Relaxed structures: SrPtZn

The amount of Cd in SrPtZn was varied, by putting it in place of one Zn atom in cells of 24 and 12 atoms. In each cell the atoms and the lattice relaxed.

SrPtZn (Pnma), relaxed in HSE06:
{"group": "Pnma", "cell": {"a": 7.451, "b": 4.487, "c": 7.955}, "sites": [["Pt", "4c", 0.2051, 0.75, 0.6014], ["Sr", "4c", 0.0111, 0.25, 0.808], ["Zn", "4c", 0.1618, 0.25, 0.4222]]}

Cd substituting for Zn in SrPtZn (Pnma), 12.5% Cd, relaxed in r2SCAN:
24
Lattice="-7.445 4.5332 0.0168 7.445 4.5332 -0.0168 0.0177 4.5332 -7.8487" pbc="T T T"
Cd -2.46 10.2 -7.197
Zn 4.959 10.2 -7.243
Pt 2.151 5.667 -7.057
Pt 2.23 10.2 -7.094
Sr -0.052 7.919 -6.328
Sr -0.052 12.481 -6.328
Sr -3.8 7.9 -5.411
Sr 3.645 7.966 -5.428
Pt -1.506 5.667 -4.686
Pt -1.425 10.2 -4.574
Zn 1.242 10.2 -4.557
Zn 1.22 5.667 -4.544
Zn -1.213 3.414 -3.302
Zn -1.213 7.919 -3.302
Pt 1.514 3.399 -3.164
Pt 1.514 7.934 -3.164
Sr -3.654 5.667 -2.406
Sr 3.774 5.667 -2.433
Sr 0.07 1.133 -1.535
Sr 0.093 5.667 -1.537
Pt -2.198 3.32 -0.831
Pt -2.198 8.013 -0.831
Zn -4.937 3.405 -0.608
Zn 2.508 3.395 -0.624

Cd substituting for Zn in SrPtZn (Pnma), 12.5% Cd, relaxed in PBEsol:
24
Lattice="-7.3563 4.4965 0.0191 7.3563 4.4965 -0.0191 0.0201 4.4965 -7.7823" pbc="T T T"
Zn 4.901 10.117 -7.181
Cd -2.43 10.117 -7.139
Pt 2.123 5.621 -6.99
Pt 2.21 10.117 -7.026
Sr -0.049 7.858 -6.279
Sr -0.049 12.377 -6.279
Sr -3.751 7.841 -5.359
Sr 3.606 7.897 -5.378
Pt -1.487 5.621 -4.658
Zn 1.201 5.621 -4.503
Pt -1.408 10.117 -4.541
Zn 1.237 10.117 -4.521
Zn -1.194 3.39 -3.275
Zn -1.194 7.852 -3.275
Pt 1.496 3.37 -3.129
Pt 1.496 7.871 -3.129
Sr -3.61 5.621 -2.391
Sr 3.726 5.621 -2.417
Sr 0.067 1.124 -1.519
Sr 0.091 5.621 -1.517
Pt -2.174 3.294 -0.831
Pt -2.174 7.947 -0.831
Zn -4.875 3.38 -0.6
Zn 2.481 3.365 -0.619

Cd substituting for Zn in SrPtZn (Pnma), 12.5% Cd, relaxed in HSE06:
24
Lattice="-7.4645 4.5546 0.0202 7.4645 4.5546 -0.0202 0.0212 4.5546 -7.937" pbc="T T T"
Cd -2.486 10.248 -7.291
Zn 4.955 10.248 -7.34
Pt 2.225 10.248 -7.156
Pt 2.143 5.693 -7.118
Sr -0.064 7.957 -6.405
Sr -0.064 12.539 -6.405
Sr -3.821 7.94 -5.463
Sr 3.643 8.001 -5.484
Pt -1.523 5.693 -4.756
Zn 1.205 5.693 -4.583
Pt -1.448 10.248 -4.65
Zn 1.229 10.248 -4.598
Zn -1.195 3.428 -3.35
Zn -1.195 7.958 -3.35
Pt 1.535 3.415 -3.184
Pt 1.535 7.972 -3.184
Sr 3.801 5.693 -2.466
Sr -3.646 5.693 -2.442
Sr 0.084 1.139 -1.547
Sr 0.107 5.693 -1.544
Pt -2.187 3.342 -0.854
Pt -2.187 8.044 -0.854
Zn -4.93 3.421 -0.6
Zn 2.535 3.41 -0.621

Cd substituting for Zn in SrPtZn (Pnma), 25% Cd, relaxed in r2SCAN:
12
Lattice="0 -4.4898 0 -7.4612 0 0.0447 0.0468 0 -8.0279" pbc="T T T"
Cd -2.469 -3.367 -7.373
Pt -5.302 -3.367 -7.154
Sr -0.041 -1.122 -6.479
Sr -3.83 -1.122 -5.475
Pt -1.451 -3.367 -4.711
Zn -6.232 -3.367 -4.594
Zn -1.176 -1.122 -3.401
Pt -5.909 -1.122 -3.173
Sr -3.652 -3.367 -2.471
Sr -7.351 -3.367 -1.532
Pt -2.151 -1.122 -0.958
Zn -4.923 -1.122 -0.578

Cd substituting for Zn in SrPtZn (Pnma), 25% Cd, relaxed in PBEsol:
12
Lattice="0 -4.4495 0 -7.3703 0 0.048 0.0502 0 -7.9626" pbc="T T T"
Cd -2.442 -3.337 -7.317
Pt -5.241 -3.337 -7.078
Sr -0.042 -1.112 -6.435
Sr -3.78 -1.112 -5.423
Pt -1.437 -3.337 -4.688
Zn -6.156 -3.337 -4.551
Zn -1.148 -1.112 -3.377
Pt -5.831 -1.112 -3.125
Sr -3.605 -3.337 -2.458
Sr -7.26 -3.337 -1.508
Pt -2.127 -1.112 -0.959
Zn -4.852 -1.112 -0.568

Cd substituting for Zn in SrPtZn (Pnma), 25% Cd, relaxed in HSE06:
12
Lattice="0 -4.4931 0 -7.4861 0 0.0506 0.0527 0 -8.1372" pbc="T T T"
Cd -2.504 -3.37 -7.495
Pt -5.335 -3.37 -7.216
Sr -0.058 -1.123 -6.579
Sr -3.856 -1.123 -5.538
Pt -1.48 -3.37 -4.813
Zn -6.277 -3.37 -4.632
Zn -1.149 -1.123 -3.462
Pt -5.902 -1.123 -3.182
Sr -3.637 -3.37 -2.516
Sr -7.356 -3.37 -1.533
Pt -2.135 -1.123 -0.989
Zn -4.913 -1.123 -0.566
